Relaxed surfaces of Ba3IrAu (P21/m)

Miller indices refer to the conventional cell with roughly a = 9.1 Å, b = 4.6 Å, c = 9.6 Å, beta = 110.9°. A slab's termination, or an adsorbate's site, needn't be the most stable one. Unless it was free, the lattice is the bulk crystal's, which may come from another functional.

A (101) slab (6 Au, 18 Ba and 6 Ir atoms, net moment 0.5 μB), relaxed in r2SCAN:
30
Lattice="4.624 0 0 0 15.1523 0 0 0 30.9538" pbc="T T F"
Ba 1.156 3.067 7.722
Ba 1.156 11.105 8.971
Ba 1.156 6.764 9.239
Ir 3.468 4.136 9.943
Ir 1.156 3.893 10.625
Au 3.468 9.09 10.593
Ba 3.468 1.071 10.65
Au 1.156 13.907 11.014
Ba 3.468 12.099 12.076
Ba 3.468 5.864 12.531
Ba 1.156 9.26 13.234
Ba 1.156 2.801 13.83
Ba 1.156 14.032 14.537
Au 1.156 6.095 15.099
Ir 3.468 11.277 15.133
Ir 1.156 11.145 15.821
Au 3.468 1.174 15.855
Ba 3.468 8.389 16.416
Ba 3.468 4.469 17.124
Ba 3.468 13.162 17.72
Ba 1.156 1.405 18.423
Ba 1.156 10.322 18.877
Au 3.468 8.515 19.94
Ir 3.468 3.376 20.329
Ba 1.156 6.198 20.304
Au 1.156 13.331 20.361
Ir 1.156 3.134 21.011
Ba 3.468 0.505 21.714
Ba 3.468 11.316 21.983
Ba 3.468 4.203 23.231

A (102) slab (8 Au, 24 Ba and 8 Ir atoms, net moment 0.7 μB), relaxed in r2SCAN with the first 19 atoms held:
40
Lattice="4.624 0 0 0 23.0307 0 0 0 31.0442" pbc="T T F"
Ba 3.468 8.996 12.342
Ba 1.156 17.497 12.543
Ba 3.468 13.813 12.758
Ba 1.156 22.314 12.959
Au 3.468 1.824 13.595
Ba 3.468 5.303 13.939
Ir 3.468 19.81 13.999
Ba 1.156 11.255 14.824
Ir 1.156 19.779 14.765
Au 1.156 14.734 15.168
Ba 3.468 17.275 15.804
Ba 1.156 2.745 16.006
Ba 3.468 22.093 16.22
Ba 1.156 7.563 16.422
Au 3.468 10.103 17.058
Ba 3.468 13.582 17.401
Ir 3.468 5.059 17.461
Ir 1.156 5.028 18.227
Ba 1.156 19.535 18.286
Ba 1.156 17.39 8.18
Ba 1.156 9.367 9.106
Ba 1.156 13.543 9.232
Au 3.468 16.391 10.237
Ir 3.468 11.408 10.647
Ba 3.468 20.121 10.594
Ba 1.156 3.123 11.337
Ir 1.156 11.398 11.392
Au 1.156 6.537 11.992
Au 1.156 22.95 18.735
Ba 1.156 10.907 19.413
Ba 3.468 2.731 19.497
Ba 1.156 15.922 19.888
Ba 3.468 6.932 20.044
Au 3.468 18.322 20.154
Ir 3.468 13.331 20.746
Ba 3.468 21.687 20.836
Ir 1.156 13.302 21.481
Au 1.156 8.81 21.776
Ba 3.468 11.028 22.863
Ba 3.468 15.141 23.166

A (001) slab (4 Au, 12 Ba and 4 Ir atoms, net moment 0.5 μB), relaxed in r2SCAN with the first 10 atoms held:
20
Lattice="4.624 0 0 0 8.974 0 0 0 32.5452" pbc="T T F"
Ba 3.468 8.848 12.862
Au 1.156 6.259 13.255
Ba 1.156 2.916 14.28
Ba 3.468 6.058 15.76
Au 3.468 2.715 16.785
Ba 1.156 0.126 17.178
Ba 1.156 4.495 18.653
Ir 3.468 7.191 19.103
Ir 1.156 7.457 19.822
Ba 3.468 1.179 20.272
Ba 1.156 3.28 8.278
Au 3.468 5.771 8.454
Ba 1.156 8.18 9.345
Ir 3.468 1.67 10.38
Ir 1.156 1.94 11.073
Ba 3.468 4.631 11.399
Ba 3.468 5.548 21.642
Au 1.156 2.889 22.175
Ba 1.156 8.476 23.171
Ba 3.468 3.058 24.557
